Relaxed structures from a DFT study of these cases:
- an O vacancy with added 2 H near the interface of amorphous HfO2 on amorphous InGaZnO4
- an O vacancy near the interface of amorphous HfO2 on amorphous InGaZnO4

They can include metastable forms and reference structures, such as a clean host or a free molecule. Learned potentials proposed many of the starting structures, and made any amorphous part.

A periodic cell (Ga20H2Hf40In20O159Zn20, charge +4), relaxed in HSE06:
261
Lattice="11 0 0 0 11 0 0 0 26.3517" pbc="T T T"
O 6.006 8.479 0.076
In 1.541 9.551 0.179
O 5.257 0.133 0.478
O 4.302 5.856 0.462
O 3.289 8.445 0.637
Ga 0.793 4.299 0.789
O 10.249 5.545 0.752
Zn 5.216 2.08 1.041
In 8.971 2.505 1.09
O 0.107 8.066 1.086
O 7.731 9.875 1.427
Zn 6.972 7.676 1.627
O 7.161 5.542 1.74
In 4.729 9.649 1.806
O 1.788 5.514 1.901
In 9.72 9.639 1.929
O 0.749 10.379 1.96
In 1.902 1.136 2.07
O 6.849 2.521 2.08
Zn 7.249 0.573 2.188
O 0.965 3.019 2.196
O 3.741 2.202 2.307
Ga 8.979 5.649 2.276
In 3.618 6.644 2.324
O 8.772 7.565 2.328
Ga 0.669 6.91 2.434
O 9.18 1.012 2.767
O 9.237 3.831 2.773
O 5.323 7.865 2.768
Zn 2.902 3.822 2.936
Zn 6.238 4.202 2.911
O 3.217 10.529 2.922
O 1.996 7.917 3.133
O 4.523 4.905 3.435
O 5.88 10.929 3.453
O 10.483 6.069 3.597
Ga 1.646 9.684 3.631
Zn 4.25 0.98 3.819
In 0.125 4.017 3.902
O 10.3 9.361 3.97
Zn 8.329 2.499 4.074
O 1.232 0.677 4.187
O 7.7 6.052 4.546
O 2.014 4.168 4.649
In 9.135 7.672 4.567
In 10.213 0.403 4.665
In 5.827 7.242 4.73
O 3.725 6.888 4.903
Ga 6.849 10.431 4.917
O 6.773 3.317 4.975
O 7.296 8.703 4.985
O 10.186 2.73 5.228
O 8.202 0.691 5.337
O 3.746 1.767 5.482
O 2.076 9.469 5.473
In 3.701 4.885 5.561
Ga 7.279 4.851 5.877
Zn 5.446 2.193 6.129
Ga 3.032 8.043 6.119
In 2.043 0.646 6.167
O 5.662 5.653 6.288
O 5.986 0.108 6.401
O 9.933 7.536 6.501
O 10.98 10.768 6.55
O 4.774 8.483 6.741
Zn 0.421 8.811 6.794
Ga 10.635 3.07 6.996
Ga 7.751 0.979 7.172
O 0.085 4.785 7.44
O 8.344 4.887 7.388
O 1.861 7.433 7.377
Ga 4.889 10.138 7.523
O 3.351 4.533 7.583
Ga 9.765 6.102 7.587
O 1.004 1.946 7.651
O 6.492 2.275 7.738
Zn 5.563 6.97 7.739
O 9.213 2.173 7.82
O 3.16 10.723 7.757
Zn 1.778 5.608 8.041
O 8.476 10.615 8.163
In 10.421 0.4 8.484
O 7.217 7.258 8.697
In 7.816 3.471 8.945
O 0.622 9.54 8.861
O 5.765 10.385 9.101
Zn 2.027 2.26 9.215
Ga 4.214 4.524 9.283
O 4.566 6.423 9.299
O 10.259 6.657 9.337
In 7.596 9.159 9.267
Ga 2.4 9.98 9.292
Zn 5.521 1.387 9.485
O 3.943 2.672 9.583
Ga 10.918 8.304 10.043
O 3.664 8.883 10.038
O 6.13 4.448 10.08
O 2.461 5.375 10.139
O 2.181 0.454 10.326
O 7.212 1.935 10.296
O 10.126 0.922 10.459
In 6.37 6.568 10.547
O 9.057 3.937 10.602
Ga 3.208 7.114 10.561
O 9.313 9.012 10.615
Ga 9.669 5.66 10.775
O 1.338 2.744 11.006
O 1.414 7.876 11.048
O 6.554 8.744 11.111
Ga 4.983 9.822 11.079
O 5.081 0.649 11.356
In 8.336 0.627 11.361
Zn 0.673 0.54 11.583
In 3.412 1.813 11.582
Ga 1.761 4.402 11.638
O 8.21 6.372 11.622
Zn 6.81 3.309 11.718
O 0.037 5.178 11.91
O 4.613 6.683 11.927
O 3.516 3.863 12.2
In 9.962 3.179 12.382
In 8.578 8.4 12.507
O 0.363 9.936 12.646
O 4.317 9.35 12.767
O 7.957 2.125 12.916
Ga 4.529 5.15 12.896
Ga 1.073 8.273 12.896
O 8.183 10.48 13.046
O 10.768 1.512 13.247
O 2.654 1.007 13.342
O 6.234 4.444 13.265
O 10.414 7.453 13.328
O 2.053 6.638 13.384
Zn 5.565 8.167 13.48
O 1.18 3.877 13.624
Zn 7.839 5.739 13.651
O 7.274 7.56 13.831
Zn 10.212 10.665 13.947
O 9.44 4.525 13.987
Zn 3.304 10.297 14.008
Hf 0.244 5.713 14.077
Hf 1.398 2.084 14.44
Hf 7.458 0.948 14.595
O 1.945 8.792 14.678
O 4.29 5.405 14.757
O 5.662 2.212 15.118
Hf 3.047 7.065 15.174
Hf 5.717 4.167 15.413
O 4.801 8.085 15.389
O 8.937 10.848 15.456
O 0.601 0.266 15.628
O 6.058 10.765 15.627
O 7.406 5.162 15.713
O 8.424 2.317 15.772
O 2.881 2.559 15.848
O 1.659 5.681 15.765
O 0.073 2.738 15.947
O 10.213 6.005 15.892
O 3.334 10.673 15.953
Hf 9.356 4.173 16.143
Hf 4.473 1.179 16.456
Hf 1.473 9.681 16.537
Hf 9.945 1.125 16.646
O 7.604 7.833 16.676
Hf 5.989 9.071 16.709
O 10.883 8.337 17.029
O 2.519 7.784 17.111
Hf 0.633 6.42 17.378
Hf 1.757 3.318 17.452
O 5.547 4.339 17.476
O 10.947 4.327 17.598
Hf 7.148 6.076 17.619
O 8.482 4.607 17.943
H 4.665 6.32 17.885
O 5.836 1.319 18.017
O 5.281 7.057 18
Hf 9.057 8.785 17.978
O 10.088 10.642 18.005
O 3.442 2.173 18.22
O 7.403 9.948 18.159
O 2.191 10.247 18.294
O 9.295 2.071 18.424
O 2.158 5.117 18.437
O 4.894 9.672 18.363
O 0.987 1.938 18.647
O 8.18 7.137 18.978
Hf 3.353 8.404 18.998
Hf 5.138 2.99 19.102
O 10.689 6.07 19.244
H 7.671 2.662 19.34
Hf 10 3.903 19.37
O 1.448 7.875 19.544
Hf 6.143 10.847 19.568
Hf 2.493 0.781 19.65
Hf 9.759 0.585 19.782
O 9.88 8.814 19.872
O 7.016 2.931 20.009
O 3.663 6.797 20.244
O 4.652 1.24 20.311
Hf 1.565 5.9 20.311
O 7.995 0.046 20.582
O 0.603 0.128 20.556
O 8.786 4.905 20.607
O 3.095 9.815 20.554
O 4.411 3.913 20.711
O 0.609 4.104 20.671
Hf 9.316 6.877 20.666
O 9.799 2.31 20.9
Hf 0.691 9.105 21.046
O 2.349 2.02 21.319
O 5.898 9.729 21.305
O 0.126 7.061 21.678
Hf 4.367 5.7 21.893
O 8.005 7.761 21.89
Hf 0.508 2.439 21.974
Hf 7.641 3.832 21.951
O 6.366 5.406 22.03
O 2.292 5.744 22.173
Hf 4.16 2.32 22.321
O 10.066 9.576 22.339
Hf 7.836 9.743 22.294
Hf 4.081 9.36 22.379
O 2.045 8.668 22.538
O 4.15 0.291 22.837
O 6.182 2.59 22.78
O 4.861 7.469 22.912
O 8.554 5.301 23.151
O 4.036 4.211 23.279
O 0.497 0.898 23.387
O 8.669 2.833 23.452
Hf 7.094 6.776 23.524
Hf 1.371 6.972 23.507
O 0.374 3.452 23.664
O 8.46 10.964 23.829
O 7 8.822 23.948
O 3.09 2.007 24.189
Hf 10.337 10.355 24.236
O 6.096 0.405 24.533
Hf 9.673 4.298 24.549
O 10.866 6.036 24.513
O 3.858 9.396 24.531
Hf 7.124 2.142 24.663
O 2.868 6.401 24.702
O 5.693 5.911 24.805
O 0.539 8.564 24.804
Hf 4.132 0.357 24.964
Hf 1.179 1.915 25.086
Hf 3.891 4.467 25.279
O 8.252 6.597 25.317
Hf 4.421 7.558 25.438
O 5.353 3 25.646
O 9.204 9.224 25.686
Hf 7.278 10.082 25.697
O 0.13 0.291 25.821
O 8.074 3.731 25.785
Hf 10.035 7.32 25.851
O 2.157 3.708 26
O 10.63 3.037 26.13
O 7.979 1.069 26.212
Zn 6.91 5.265 26.22
O 2.527 0.587 26.309

A periodic cell (Ga20H2Hf40In20O159Zn20, charge +2), relaxed in HSE06:
261
Lattice="11 0 0 0 11 0 0 0 26.3517" pbc="T T T"
O 7.966 1.063 0.026
O 6.023 8.456 0.047
In 1.66 9.377 0.248
O 5.182 0.14 0.509
O 4.247 5.855 0.457
O 3.382 8.362 0.684
Ga 0.82 4.309 0.765
O 10.342 5.588 0.84
In 9.611 2.072 0.977
Zn 5.213 2.066 1.095
O 0.147 8 1.107
Zn 6.963 7.482 1.517
O 7.648 9.784 1.484
O 7.162 5.408 1.648
In 4.827 9.597 1.836
In 9.68 9.556 1.907
O 0.724 10.319 1.873
In 1.888 1.044 2
O 0.707 2.814 2.018
O 1.797 5.367 1.997
Zn 7.266 0.594 2.063
Ga 8.966 5.5 2.216
O 3.632 2.158 2.284
In 3.587 6.651 2.3
O 8.758 7.449 2.295
O 6.637 2.41 2.415
Ga 0.604 6.78 2.439
O 9.261 0.802 2.666
O 9.22 3.655 2.653
O 5.357 7.767 2.745
Zn 2.942 3.799 2.939
Zn 6.197 4.225 2.917
O 3.193 10.436 2.869
O 1.931 7.832 3.112
O 5.855 10.845 3.402
O 4.497 4.912 3.456
O 10.431 5.931 3.61
Ga 1.594 9.616 3.599
Zn 4.233 0.909 3.771
In 0.087 3.871 3.825
Zn 8.13 2.467 3.896
O 10.312 9.282 3.943
O 1.207 0.605 4.128
O 7.648 5.985 4.52
In 9.108 7.589 4.518
In 10.184 0.368 4.628
O 1.98 4.052 4.607
In 5.801 7.208 4.723
O 3.681 6.873 4.899
Ga 6.84 10.386 4.858
O 7.292 8.658 4.973
O 6.742 3.294 5.061
O 8.166 0.69 5.239
O 10.199 2.638 5.206
O 3.726 1.685 5.442
O 2.041 9.426 5.444
In 3.634 4.878 5.554
Ga 7.24 4.835 5.903
In 2.009 0.602 6.122
Zn 5.411 2.17 6.103
Ga 3.005 8.026 6.125
O 5.98 0.086 6.34
O 5.623 5.657 6.291
O 9.913 7.487 6.461
O 10.95 10.734 6.513
O 4.749 8.482 6.711
Zn 0.384 8.778 6.764
Ga 10.632 3.034 6.958
Ga 7.73 0.976 7.101
O 0.066 4.748 7.432
O 8.314 4.894 7.403
O 1.828 7.404 7.369
Ga 4.875 10.145 7.479
O 0.99 1.904 7.625
O 3.306 4.505 7.563
Ga 9.759 6.076 7.58
O 6.466 2.242 7.724
Zn 5.541 6.982 7.731
O 3.133 10.695 7.721
O 9.188 2.162 7.781
Zn 1.744 5.59 8.079
O 8.451 10.595 8.081
In 10.389 0.372 8.45
O 7.177 7.284 8.695
O 0.604 9.523 8.834
In 7.797 3.456 8.928
O 5.743 10.399 9.051
Zn 2.03 2.243 9.177
Ga 4.201 4.529 9.26
O 4.509 6.429 9.261
O 10.248 6.641 9.327
In 7.557 9.191 9.257
Ga 2.38 9.982 9.277
Zn 5.497 1.377 9.46
O 3.933 2.679 9.561
O 6.106 4.479 10.026
Ga 10.9 8.302 10.038
O 3.637 8.896 10.048
O 2.407 5.377 10.113
O 2.16 0.455 10.3
O 7.17 1.959 10.29
O 10.089 0.9 10.414
In 6.33 6.6 10.545
Ga 3.163 7.119 10.545
O 9.003 3.944 10.622
O 9.286 9.004 10.58
Ga 9.631 5.666 10.78
O 1.356 2.734 10.969
O 1.386 7.882 11.053
O 6.513 8.775 11.094
Ga 4.934 9.822 11.123
O 5.043 0.652 11.323
In 8.311 0.673 11.359
Zn 0.647 0.608 11.562
In 3.392 1.834 11.575
Ga 1.719 4.392 11.627
O 8.18 6.407 11.611
Zn 6.786 3.369 11.691
O 0.003 5.182 11.913
O 4.559 6.721 11.866
O 3.497 3.903 12.173
In 9.865 3.23 12.468
In 8.584 8.428 12.495
O 0.313 9.957 12.59
O 4.297 9.411 12.831
O 7.914 2.163 12.906
Ga 4.485 5.217 12.873
Ga 1.055 8.319 12.925
O 8.125 10.504 13.01
O 10.764 1.565 13.221
O 6.207 4.514 13.198
O 2.646 1.046 13.344
O 10.401 7.472 13.346
O 2.034 6.71 13.418
O 1.176 3.908 13.614
Zn 5.586 8.303 13.589
Zn 7.796 5.794 13.704
O 7.276 7.623 13.828
Zn 10.198 10.719 13.904
O 9.396 4.591 14.014
Hf 0.26 5.729 14.099
Zn 3.301 10.358 14.124
Hf 1.418 2.119 14.48
Hf 7.397 0.976 14.609
O 4.286 5.516 14.709
O 1.903 8.864 14.722
O 5.622 2.251 15.122
Hf 3.053 7.162 15.219
Hf 5.677 4.222 15.377
O 4.788 8.213 15.419
O 8.906 10.865 15.393
O 0.613 0.317 15.53
O 8.41 2.348 15.723
O 7.353 5.21 15.741
O 6.041 10.844 15.705
O 1.694 5.704 15.77
O 2.85 2.594 15.909
O 10.242 5.964 15.921
O 0.053 2.794 15.952
O 3.271 10.784 16.048
Hf 9.275 4.215 16.193
Hf 9.951 1.134 16.556
Hf 4.532 1.224 16.577
Hf 1.372 9.75 16.615
O 7.618 7.859 16.717
Hf 6.03 9.083 16.841
O 10.887 8.263 17.014
O 2.483 7.846 17.128
O 5.431 4.366 17.343
Hf 0.65 6.398 17.374
Hf 1.773 3.284 17.544
O 10.88 4.27 17.748
Hf 6.904 6.089 17.777
O 10.318 10.555 17.805
Hf 9.065 8.726 17.948
O 8.36 4.591 17.969
O 5.276 7.505 18.014
O 5.975 1.529 18.07
O 7.526 10.028 18.202
O 9.316 1.896 18.328
O 3.54 2.25 18.31
O 4.903 10.072 18.388
O 2.187 10.194 18.369
O 2.128 5.131 18.526
O 1.078 1.821 18.636
Hf 3.513 8.537 18.884
O 8.157 7.186 19.031
Hf 5.42 3.258 19.169
O 10.689 6.285 19.225
Hf 9.727 3.692 19.348
H 6.175 5.267 19.407
Hf 6.285 0.109 19.6
Hf 9.869 0.387 19.663
Hf 2.657 0.814 19.665
O 1.807 7.768 19.75
O 9.979 8.962 19.864
O 7.104 2.946 20.18
Hf 1.349 5.75 20.316
H 5.337 7.454 20.28
O 4.768 1.359 20.406
O 8.121 0.044 20.616
O 0.677 0.134 20.624
O 4.411 7.465 20.566
O 3.145 9.915 20.586
O 0.449 4.005 20.652
O 8.849 4.93 20.66
Hf 9.288 6.892 20.683
O 9.862 2.099 20.757
O 4.408 4.002 20.805
Hf 0.852 9.099 21.011
O 2.406 2.036 21.326
O 6.003 9.85 21.353
O 0.116 7.092 21.702
Hf 0.507 2.249 21.879
Hf 7.58 3.863 21.907
O 7.992 7.816 21.889
Hf 4.437 5.686 22.02
O 2.399 5.951 22.01
O 6.407 5.483 22.123
Hf 4.236 2.325 22.331
Hf 4.194 9.351 22.325
Hf 7.941 9.787 22.298
O 10.095 9.616 22.46
O 2.101 8.717 22.569
O 4.179 0.285 22.855
O 6.237 2.602 22.944
O 8.616 5.403 23.142
O 4.977 7.503 23.148
O 8.865 2.809 23.175
O 4.056 4.232 23.325
O 0.673 0.814 23.434
O 0.515 3.392 23.534
Hf 1.409 7.041 23.481
Hf 7.167 6.817 23.625
O 8.538 0.149 23.892
O 7.211 8.884 24.01
O 3.259 2.06 24.289
Hf 9.767 4.278 24.336
Hf 10.413 10.425 24.321
Hf 7.473 1.935 24.501
O 10.928 6.065 24.518
O 3.891 9.368 24.536
O 6.149 0.385 24.609
O 2.87 6.401 24.654
O 5.767 5.873 24.866
O 0.599 8.641 24.856
Hf 4.156 0.303 24.963
Hf 1.251 2.011 25.034
Hf 3.943 4.426 25.337
O 8.28 6.657 25.403
Hf 4.471 7.504 25.379
O 8.193 3.621 25.486
O 9.3 9.307 25.818
Hf 7.295 10.037 25.769
O 10.827 0.735 25.874
O 5.434 3.214 25.922
Hf 10.061 7.297 25.871
O 10.723 3.257 25.959
O 2.222 3.679 26.061
O 2.393 0.431 26.179
Zn 6.836 4.819 26.185

A periodic cell (Ga20H2Hf40In20O159Zn20, charge +2), relaxed in HSE06:
261
Lattice="11 0 0 0 11 0 0 0 26.3517" pbc="T T T"
O 7.973 1.118 0.009
O 6.052 8.487 0.092
In 1.671 9.397 0.266
O 5.178 0.173 0.52
O 4.312 5.86 0.458
O 3.4 8.373 0.697
Ga 0.782 4.345 0.755
O 10.322 5.626 0.831
In 9.626 2.072 1
Zn 5.199 2.115 1.083
O 0.143 8.025 1.12
O 7.688 9.845 1.462
O 7.159 5.448 1.647
Zn 6.947 7.512 1.578
In 4.825 9.626 1.847
In 9.685 9.569 1.939
O 0.72 10.338 1.888
In 1.882 1.066 2.009
O 0.693 2.834 2.004
O 1.791 5.395 1.978
Zn 7.256 0.633 2.05
Ga 8.965 5.529 2.211
O 3.623 2.184 2.279
In 3.6 6.66 2.285
O 8.749 7.482 2.305
O 6.63 2.445 2.398
Ga 0.614 6.807 2.452
O 9.25 0.843 2.7
O 9.216 3.689 2.661
O 5.347 7.799 2.774
Zn 2.933 3.831 2.918
Zn 6.206 4.252 2.932
O 3.193 10.466 2.874
O 1.946 7.857 3.108
O 5.862 10.872 3.399
O 4.495 4.927 3.451
O 10.431 5.959 3.608
Ga 1.606 9.637 3.611
Zn 4.24 0.946 3.766
In 0.075 3.89 3.826
Zn 8.137 2.476 3.894
O 10.309 9.297 3.964
O 1.209 0.62 4.138
O 7.642 5.999 4.524
In 9.103 7.6 4.535
In 10.186 0.384 4.65
O 1.972 4.07 4.588
In 5.789 7.223 4.748
O 3.672 6.871 4.909
Ga 6.839 10.402 4.858
O 7.288 8.672 4.971
O 6.744 3.302 5.053
O 10.197 2.65 5.208
O 8.166 0.696 5.252
O 3.729 1.712 5.441
In 3.63 4.874 5.549
O 2.05 9.436 5.451
Ga 7.242 4.84 5.904
In 2.02 0.614 6.13
Zn 5.417 2.176 6.109
Ga 3.002 8.028 6.132
O 5.973 0.091 6.341
O 5.622 5.654 6.293
O 9.911 7.492 6.473
O 10.959 10.739 6.522
O 4.755 8.479 6.709
Zn 0.383 8.782 6.775
Ga 10.631 3.039 6.962
Ga 7.732 0.973 7.111
O 0.068 4.753 7.428
O 8.319 4.887 7.401
O 1.827 7.407 7.375
Ga 4.879 10.142 7.483
O 0.994 1.912 7.622
O 3.305 4.501 7.557
Ga 9.757 6.076 7.587
O 6.47 2.24 7.728
Zn 5.546 6.979 7.734
O 3.139 10.696 7.722
O 9.193 2.159 7.787
Zn 1.747 5.589 8.081
O 8.457 10.588 8.079
In 10.393 0.371 8.457
O 7.189 7.275 8.688
O 0.605 9.515 8.832
In 7.8 3.449 8.935
O 5.752 10.393 9.053
Zn 2.02 2.244 9.185
Ga 4.206 4.519 9.252
O 4.516 6.419 9.256
O 10.251 6.63 9.334
In 7.57 9.181 9.257
Ga 2.38 9.975 9.274
Zn 5.501 1.377 9.471
O 3.93 2.673 9.56
O 6.112 4.466 10.017
Ga 10.905 8.292 10.038
O 3.643 8.886 10.031
O 2.414 5.369 10.108
O 2.147 0.447 10.295
O 7.182 1.94 10.294
O 10.1 0.888 10.42
In 6.34 6.587 10.54
Ga 3.174 7.11 10.54
O 9.002 3.932 10.633
O 9.294 8.998 10.58
Ga 9.633 5.653 10.788
O 1.346 2.734 10.972
O 1.398 7.877 11.045
O 6.522 8.76 11.085
Ga 4.947 9.812 11.101
O 5.03 0.643 11.318
In 8.329 0.661 11.376
Zn 0.649 0.562 11.577
In 3.379 1.823 11.575
Ga 1.724 4.392 11.625
O 8.184 6.402 11.61
Zn 6.82 3.352 11.696
O 0.011 5.169 11.911
O 4.569 6.7 11.857
O 3.484 3.884 12.182
In 9.898 3.209 12.468
In 8.6 8.415 12.498
O 0.299 9.92 12.603
O 4.316 9.383 12.803
O 7.936 2.145 12.914
Ga 4.495 5.193 12.859
Ga 1.066 8.285 12.916
O 8.114 10.481 13.018
O 10.752 1.513 13.217
O 6.218 4.498 13.183
O 2.601 0.999 13.314
O 10.409 7.449 13.33
O 2.045 6.661 13.391
O 1.14 3.865 13.631
Zn 5.609 8.298 13.585
Zn 7.798 5.784 13.72
O 7.297 7.614 13.84
O 9.393 4.577 14.002
Zn 10.22 10.673 13.954
Hf 0.258 5.718 14.103
Zn 3.293 10.322 14.068
Hf 1.386 2.07 14.479
Hf 7.403 0.931 14.608
O 4.287 5.463 14.697
O 1.926 8.818 14.69
O 5.625 2.196 15.066
Hf 3.074 7.116 15.192
Hf 5.684 4.173 15.357
O 4.806 8.159 15.399
O 8.907 10.836 15.415
O 0.58 0.256 15.59
O 6.049 10.791 15.713
O 8.383 2.312 15.754
O 7.343 5.17 15.755
O 1.686 5.71 15.765
O 2.857 2.545 15.865
O 0.018 2.717 15.935
O 10.234 5.988 15.901
O 3.288 10.735 15.988
Hf 9.296 4.196 16.166
Hf 4.55 1.163 16.511
Hf 9.909 1.109 16.609
Hf 1.45 9.704 16.608
O 7.657 7.793 16.774
Hf 6.038 8.986 16.859
O 2.526 7.822 17.108
O 10.891 8.29 17.077
O 5.365 4.229 17.305
Hf 0.657 6.401 17.39
Hf 1.82 3.298 17.494
O 10.985 4.319 17.582
Hf 6.968 6.031 17.821
O 8.458 4.575 17.945
O 10.174 10.593 17.944
O 5.31 7.383 17.996
Hf 9.063 8.698 18.049
O 5.942 1.438 18.053
O 7.466 9.946 18.23
O 3.515 2.202 18.275
O 2.192 10.267 18.333
O 9.328 2.023 18.389
O 4.895 9.905 18.407
O 2.182 5.102 18.465
O 1.044 1.957 18.716
Hf 3.539 8.335 18.924
Hf 5.261 3.156 19.086
O 8.198 7.091 19.088
Hf 10.061 3.847 19.327
O 10.729 6.066 19.285
H 7.731 2.549 19.409
H 6.201 5.046 19.381
O 1.57 7.851 19.557
Hf 6.223 10.984 19.595
Hf 9.874 0.52 19.733
Hf 2.63 0.768 19.677
O 9.95 8.805 19.942
O 7.07 2.686 20.11
Hf 1.627 5.895 20.311
O 3.75 6.771 20.251
O 4.694 1.263 20.359
O 8.785 4.804 20.501
O 8.127 0.037 20.608
O 0.683 0.102 20.598
O 3.195 9.781 20.556
O 0.64 4.111 20.706
O 9.913 2.249 20.803
O 4.454 3.875 20.795
Hf 9.334 6.763 20.765
Hf 0.774 9.075 21.005
O 2.415 2.005 21.368
O 5.988 9.83 21.366
O 0.187 7.077 21.711
Hf 0.561 2.419 21.928
Hf 7.657 3.835 21.868
Hf 4.452 5.714 21.867
O 8.018 7.825 21.866
O 6.435 5.393 22.153
O 2.376 5.778 22.186
Hf 4.24 2.346 22.335
Hf 7.936 9.779 22.292
Hf 4.158 9.389 22.359
O 10.091 9.632 22.469
O 2.098 8.712 22.56
O 6.289 2.548 22.842
O 4.155 0.309 22.888
O 8.778 5.473 22.872
O 4.939 7.499 22.913
O 8.873 2.883 23.21
O 4.12 4.24 23.288
O 0.643 0.888 23.443
Hf 7.209 6.8 23.538
Hf 1.464 7.019 23.48
O 0.491 3.486 23.599
O 8.518 0.152 23.89
O 7.154 8.858 24
O 3.243 2.109 24.317
Hf 10.417 10.46 24.314
Hf 9.697 4.429 24.384
Hf 7.466 1.973 24.49
O 6.134 0.426 24.621
O 0.005 6.098 24.559
O 3.931 9.374 24.552
O 2.914 6.432 24.715
O 5.8 5.985 24.836
O 0.608 8.695 24.879
Hf 4.142 0.34 24.982
Hf 1.209 2.057 25.048
O 8.431 6.502 25.201
Hf 3.889 4.454 25.272
O 8.085 3.722 25.415
Hf 4.508 7.527 25.402
Hf 10.097 7.35 25.849
O 9.264 9.289 25.758
Hf 7.292 10.066 25.752
O 10.816 0.752 25.895
O 5.39 3.258 25.903
O 10.65 3.295 25.963
O 2.179 3.729 26.046
O 2.385 0.447 26.191
Zn 6.723 4.85 26.21
